Relaxed surfaces of HfGeO4 (I41/a)

Miller indices refer to the conventional cell with roughly a = 4.9 Å, c = 10.5 Å. A slab's termination, or an adsorbate's site, needn't be the most stable one. Unless it was free, the lattice is the bulk crystal's, which may come from another functional.

A (001) slab (4 Ge, 4 Hf and 16 O atoms), relaxed in r2SCAN+rVV10:
24
Lattice="4.8454 0 0 0 4.8454 0 0 0 24.5843" pbc="T T F"
O 1.24 2.587 7.469
O 3.605 4.681 7.469
Ge 0 3.634 8.186
Hf 2.423 1.211 8.435
O 0.884 0.026 9.138
O 3.962 2.396 9.138
O 3.263 0.119 10.163
O 1.583 2.304 10.163
Hf 0 1.211 10.978
Ge 2.423 3.634 10.968
O 3.733 2.797 11.816
O 1.113 4.471 11.816
O 3.733 0.374 12.768
O 1.113 2.049 12.768
Ge 2.423 1.211 13.616
Hf 0 3.634 13.607
O 3.263 2.542 14.421
O 1.583 4.727 14.421
O 0.884 2.449 15.447
O 3.962 4.819 15.447
Hf 2.423 3.634 16.149
Ge 0 1.211 16.399
O 1.24 0.164 17.115
O 3.605 2.258 17.115

A (001) slab (6 Ge, 6 Hf and 24 O atoms), relaxed in r2SCAN+rVV10 with the first 16 atoms held:
36
Lattice="4.8454 0 0 0 4.8454 0 0 0 29.8257" pbc="T T F"
O 3.722 2.798 11.843
O 1.123 4.47 11.843
O 3.722 0.375 12.741
O 1.123 2.048 12.741
Ge 2.423 1.211 13.603
Hf 0 3.634 13.603
O 3.259 2.511 14.464
O 1.586 4.758 14.464
O 0.836 2.511 15.362
O 4.009 4.758 15.362
Ge 0 1.211 16.223
Hf 2.423 3.634 16.223
O 1.299 0.375 17.084
O 3.546 2.048 17.084
O 1.299 2.798 17.983
O 3.546 4.47 17.983
O 1.239 2.588 7.478
O 3.607 4.68 7.478
Ge 0 3.634 8.198
Hf 2.423 1.211 8.445
O 0.881 0.028 9.152
O 3.964 2.394 9.152
O 3.262 0.114 10.165
O 1.583 2.309 10.165
Hf 0 1.211 10.984
Ge 2.423 3.634 10.98
Hf 2.423 1.211 18.842
Ge 0 3.634 18.846
O 0.84 0.114 19.661
O 4.006 2.309 19.661
O 3.304 0.028 20.674
O 1.541 2.394 20.674
Hf 0 1.211 21.381
Ge 2.423 3.634 21.628
O 3.661 2.588 22.348
O 1.184 4.68 22.348
